Relaxed crystal structures

Hf3Rh5 (Pbam), relaxed in r2SCAN:
{"group": "Pbam", "cell": {"a": 5.577, "b": 10.842, "c": 4.264}, "sites": [["Hf", "2a", 0, 0, 0], ["Hf", "4h", 0.1567, 0.3544, 0.5], ["Rh", "2c", 0, 0.5, 0], ["Rh", "4g", 0.1011, 0.7578, 0], ["Rh", "4h", 0.1832, 0.1073, 0.5]]}

HfRh2Zn (Fm-3m), relaxed in r2SCAN:
{"group": "Fm-3m", "cell": {"a": 6.227}, "sites": [["Hf", "4a", 0, 0, 0], ["Zn", "4b", 0.5, 0.5, 0.5], ["Rh", "8c", 0.25, 0.25, 0.25]]}

MgHfRh2 (Fm-3m), relaxed in PBEsol:
{"group": "Fm-3m", "cell": {"a": 6.299}, "sites": [["Hf", "4a", 0, 0, 0], ["Mg", "4b", 0.5, 0.5, 0.5], ["Rh", "8c", 0.25, 0.25, 0.25]]}

LiHf2Rh3 (P-3m1), relaxed in PBEsol:
{"group": "P-3m1", "cell": {"a": 4.441, "c": 5.424}, "sites": [["Li", "1a", 0, 0, 0], ["Hf", "2d", "1/3", "2/3", 0.3128], ["Rh", "1b", 0, 0, 0.5], ["Rh", "2d", "1/3", "2/3", 0.8228]]}

MgHfRh2 (Fm-3m), relaxed in r2SCAN:
{"group": "Fm-3m", "cell": {"a": 6.329}, "sites": [["Hf", "4a", 0, 0, 0], ["Mg", "4b", 0.5, 0.5, 0.5], ["Rh", "8c", 0.25, 0.25, 0.25]]}

HfRh2Pd (P4/mmm), relaxed in PBEsol:
{"group": "P4/mmm", "cell": {"a": 3.95, "c": 3.84}, "sites": [["Hf", "1a", 0, 0, 0], ["Pd", "1c", 0.5, 0.5, 0], ["Rh", "2e", 0, 0.5, 0.5]]}

Hf3Rh4 (R-3), relaxed in r2SCAN:
{"group": "R-3", "cell": {"a": 12.065, "c": 5.539}, "sites": [["Hf", "18f", 0.0394, 0.2173, 0.2193], ["Rh", "18f", 0.252, 0.2072, 0.295], ["Rh", "3a", 0, 0, 0], ["Rh", "3b", 0, 0, 0.5]]}

HfRh2Cd (Fm-3m), relaxed in PBEsol:
{"group": "Fm-3m", "cell": {"a": 6.364}, "sites": [["Hf", "4a", 0, 0, 0], ["Cd", "4b", 0.5, 0.5, 0.5], ["Rh", "8c", 0.25, 0.25, 0.25]]}

CaHfRh2 (Fm-3m), relaxed in r2SCAN:
{"group": "Fm-3m", "cell": {"a": 6.586}, "sites": [["Hf", "4a", 0, 0, 0], ["Ca", "4b", 0.5, 0.5, 0.5], ["Rh", "8c", 0.25, 0.25, 0.25]]}

Mg4Hf3TiRh8 (Pm-3m), relaxed in PBEsol:
{"group": "Pm-3m", "cell": {"a": 6.254}, "sites": [["Ti", "1a", 0, 0, 0], ["Hf", "3c", 0, 0.5, 0.5], ["Mg", "1b", 0.5, 0.5, 0.5], ["Mg", "3d", 0.5, 0, 0], ["Rh", "8g", 0.2459, 0.2459, 0.2459]]}
